Relaxed structures: P63/mmc Ti3Al(0001) on Pm-3m NiAl(110)

4 cells of Ti3Al(0001) on 10 of NiAl(110), with [11-20] along [001]; the film is strained by +1.6% and −0.4% in the plane and −0.2% along its normal. The learned potential PET-MAD placed the film on the substrate, for up to three pairs of terminations. DFT then relaxed up to 6 Å on each side of the interface, with the rest of the substrate held and the rest of the film rigid, and the same atoms of each slab alone.

The interface (80 Al, 60 Ni and 60 Ti atoms), relaxed in r2SCAN+rVV10:
200
Lattice="5.7145 0 0 0 20.2038 0 0 0 35.84" pbc="T T F"
Al 1.428 0.004 7.115
Al 4.285 0.004 7.115
Al 1.428 4.044 7.115
Al 4.285 4.044 7.115
Al 1.428 8.085 7.115
Al 4.285 8.085 7.115
Al 1.428 12.126 7.115
Al 4.285 12.126 7.115
Al 1.428 16.166 7.115
Al 4.285 16.166 7.115
Ni 0 2.023 7.254
Ni 2.857 2.023 7.254
Ni 0 6.063 7.254
Ni 2.857 6.063 7.254
Ni 0 10.104 7.254
Ni 2.857 10.104 7.254
Ni 0 14.145 7.254
Ni 2.857 14.145 7.254
Ni 0 18.186 7.254
Ni 2.857 18.186 7.254
Ni 2.856 0 9.23
Ni 5.714 0 9.23
Al 1.428 2.02 9.176
Al 4.285 2.02 9.176
Ni 2.856 4.04 9.23
Ni 5.714 4.04 9.23
Al 1.428 6.061 9.176
Al 4.285 6.061 9.176
Ni 2.856 8.081 9.23
Ni 5.714 8.081 9.23
Al 1.428 10.102 9.176
Al 4.285 10.102 9.176
Ni 2.856 12.122 9.23
Ni 5.714 12.122 9.23
Al 1.428 14.143 9.176
Al 4.285 14.143 9.176
Ni 2.856 16.163 9.23
Ni 5.714 16.163 9.23
Al 1.428 18.183 9.176
Al 4.285 18.183 9.176
Al 1.428 0 11.207
Al 4.285 0 11.207
Ni 0 2.02 11.199
Ni 2.857 2.02 11.199
Al 1.428 4.041 11.207
Al 4.285 4.041 11.207
Ni 0 6.061 11.199
Ni 2.857 6.061 11.199
Al 1.428 8.082 11.207
Al 4.285 8.082 11.207
Ni 0 10.102 11.199
Ni 2.857 10.102 11.199
Al 1.428 12.122 11.207
Al 4.285 12.122 11.207
Ni 0 14.143 11.199
Ni 2.857 14.143 11.199
Al 1.428 16.163 11.207
Al 4.285 16.163 11.207
Ni 0 18.183 11.199
Ni 2.857 18.183 11.199
Ni 2.913 -0.001 13.224
Al 1.478 2.024 13.217
Al 4.332 2.024 13.213
Ni 0.013 4.039 13.24
Ni 2.875 4.046 13.23
Al 1.407 6.064 13.23
Al 4.267 6.065 13.236
Ni 2.815 8.094 13.239
Ni 5.675 8.085 13.242
Al 1.377 10.104 13.227
Al 4.235 10.102 13.228
Ni 2.818 12.121 13.245
Ni 5.672 12.115 13.24
Al 1.411 14.14 13.237
Al 4.264 14.141 13.233
Ni 0.017 16.16 13.227
Ni 2.871 16.165 13.235
Al 1.473 18.178 13.219
Al 4.335 18.178 13.222
Ni 0.054 20.197 13.224
Al 1.562 0 15.223
Al 4.417 -0.001 15.231
Ni 0.102 2.046 15.213
Ni 2.981 2.028 15.233
Ni 2.794 6.079 15.248
Ni 2.743 10.107 15.243
Ni 5.597 10.099 15.241
Ni 2.959 18.159 15.228
Al 1.488 4.039 15.282
Al 4.313 4.045 15.293
Ni 5.67 6.053 15.27
Al 1.327 8.085 15.283
Al 4.193 8.08 15.287
Al 1.332 12.126 15.287
Al 4.19 12.119 15.286
Ni 2.81 14.15 15.272
Ni 5.66 14.134 15.252
Al 1.463 16.16 15.287
Al 4.343 16.166 15.274
Ni 0.122 18.174 15.252
Al 1.652 1.952 17.207
Al 4.146 6.053 17.24
Al 4.506 18.251 17.229
Ni 0.26 0.044 17.252
Al 4.509 1.962 17.252
Ni 0.099 3.99 17.314
Al 1.311 6.06 17.268
Al 1.212 10.12 17.269
Al 4.081 10.086 17.281
Ni 2.67 12.107 17.341
Al 1.297 14.143 17.263
Al 4.162 14.133 17.259
Ni 2.967 16.206 17.309
Al 1.651 18.243 17.272
Ni 3.107 20.178 17.281
Ni 2.95 3.931 17.43
Ni 2.665 8.11 17.352
Ni 5.525 8.088 17.364
Ni 5.526 12.113 17.377
Ni 0.103 16.257 17.39
Al 1.016 7.631 19.486
Ti 3.87 7.682 19.542
Al 3.864 12.547 19.481
Ti 2.033 20.163 19.536
Ti 4.866 20.163 19.488
Al 3.495 2.542 19.583
Ti 0.654 2.63 19.57
Ti 2.305 5.091 19.594
Ti 5.205 5.131 19.559
Ti 2.519 10.069 19.618
Ti 1.008 12.57 19.553
Ti 2.365 15.099 19.552
Ti 5.243 15.057 19.557
Al 0.61 17.631 19.577
Ti 3.46 17.701 19.584
Ti 5.331 10.079 19.659
Ti 2.207 1.675 21.818
Ti 5.047 1.651 21.787
Ti 3.721 4.149 21.818
Al 0.845 4.208 21.844
Ti 2.332 6.749 21.797
Ti 5.23 6.753 21.796
Ti 0.947 9.195 21.831
Ti 2.362 11.755 21.797
Ti 5.171 11.787 21.828
Ti 3.738 14.211 21.8
Al 0.88 14.271 21.831
Ti 2.146 16.824 21.809
Ti 5.018 16.784 21.814
Ti 0.718 19.274 21.79
Al 3.59 19.347 21.823
Al 3.798 9.239 21.872
Al 3.699 2.516 24.127
Ti 0.844 2.566 24.126
Ti 2.246 5.034 24.127
Ti 5.155 5.037 24.128
Al 0.842 7.567 24.127
Ti 3.701 7.617 24.126
Ti 2.298 10.088 24.128
Ti 5.103 10.085 24.127
Al 3.699 12.618 24.127
Ti 0.844 12.668 24.126
Ti 2.246 15.136 24.127
Ti 5.155 15.139 24.128
Al 0.842 17.669 24.127
Ti 3.701 17.719 24.126
Ti 2.298 20.189 24.128
Ti 5.103 20.187 24.127
Al 0.842 4.195 26.405
Al 3.699 9.246 26.405
Al 0.842 14.296 26.405
Al 3.699 19.348 26.405
Ti 2.283 1.665 26.462
Ti 5.113 1.665 26.464
Ti 3.697 4.141 26.459
Ti 2.255 6.716 26.464
Ti 5.14 6.716 26.462
Ti 0.84 9.192 26.459
Ti 2.283 11.767 26.462
Ti 5.113 11.767 26.464
Ti 3.697 14.243 26.459
Ti 2.255 16.818 26.464
Ti 5.14 16.818 26.462
Ti 0.84 19.294 26.459
Ti 0.839 2.634 28.678
Ti 2.183 4.997 28.681
Ti 5.208 4.997 28.676
Ti 3.696 7.685 28.678
Ti 2.351 10.048 28.676
Ti 5.04 10.048 28.681
Ti 0.839 12.736 28.678
Ti 2.183 15.099 28.681
Ti 5.208 15.099 28.676
Ti 3.696 17.787 28.678
Ti 5.04 20.149 28.681
Ti 2.351 20.15 28.676
Al 3.695 2.515 28.782
Al 0.838 7.566 28.782
Al 3.695 12.617 28.782
Al 0.838 17.668 28.782

The strained slab of P63/mmc Ti3Al(0001) alone (20 Al and 60 Ti atoms), relaxed in r2SCAN+rVV10:
80
Lattice="5.7145 0 0 0 20.2038 0 0 0 22.4" pbc="T T F"
Al 3.729 2.505 6.554
Al 0.871 7.556 6.554
Al 3.729 12.607 6.554
Al 0.871 17.658 6.554
Ti 0.872 2.594 6.665
Ti 2.261 5.011 6.668
Ti 5.197 5.011 6.668
Ti 3.729 7.645 6.665
Ti 2.34 10.062 6.668
Ti 5.118 10.062 6.668
Ti 0.872 12.696 6.665
Ti 2.261 15.113 6.668
Ti 5.197 15.113 6.668
Ti 3.729 17.747 6.665
Ti 2.34 20.164 6.668
Ti 5.118 20.164 6.668
Ti 2.314 1.659 8.862
Ti 5.144 1.659 8.862
Ti 3.729 4.125 8.861
Al 0.871 4.188 8.917
Ti 2.287 6.71 8.862
Ti 5.171 6.71 8.862
Ti 0.872 9.176 8.861
Al 3.729 9.239 8.917
Ti 2.314 11.761 8.862
Ti 5.144 11.761 8.862
Ti 3.729 14.227 8.861
Al 0.871 14.29 8.917
Ti 2.287 16.812 8.862
Ti 5.171 16.812 8.862
Ti 0.872 19.278 8.861
Al 3.729 19.341 8.917
Al 3.728 2.513 11.199
Ti 0.873 2.563 11.198
Ti 2.275 5.031 11.199
Ti 5.184 5.034 11.2
Al 0.871 7.564 11.199
Ti 3.731 7.614 11.198
Ti 2.327 10.085 11.2
Ti 5.132 10.082 11.199
Al 3.728 12.614 11.199
Ti 0.873 12.665 11.198
Ti 2.275 15.133 11.199
Ti 5.184 15.136 11.2
Al 0.871 17.666 11.199
Ti 3.731 17.716 11.198
Ti 2.327 20.186 11.2
Ti 5.132 20.184 11.199
Ti 2.312 1.662 13.534
Ti 5.142 1.662 13.536
Ti 3.727 4.138 13.531
Al 0.871 4.191 13.477
Ti 2.284 6.713 13.536
Ti 5.169 6.713 13.534
Ti 0.869 9.189 13.531
Al 3.728 9.242 13.477
Ti 2.312 11.764 13.534
Ti 5.142 11.764 13.536
Ti 3.727 14.24 13.531
Al 0.871 14.293 13.477
Ti 2.284 16.815 13.536
Ti 5.169 16.815 13.534
Ti 0.869 19.291 13.531
Al 3.728 19.344 13.477
Ti 0.868 2.631 15.75
Ti 5.237 4.994 15.748
Ti 3.725 7.682 15.75
Ti 2.38 10.045 15.748
Ti 0.868 12.733 15.75
Ti 5.237 15.096 15.748
Ti 3.725 17.784 15.75
Ti 2.38 20.147 15.748
Ti 2.212 4.994 15.754
Ti 5.069 10.044 15.754
Ti 2.212 15.095 15.754
Ti 5.069 20.146 15.754
Al 3.724 2.512 15.854
Al 0.867 7.563 15.854
Al 3.724 12.614 15.854
Al 0.867 17.665 15.854
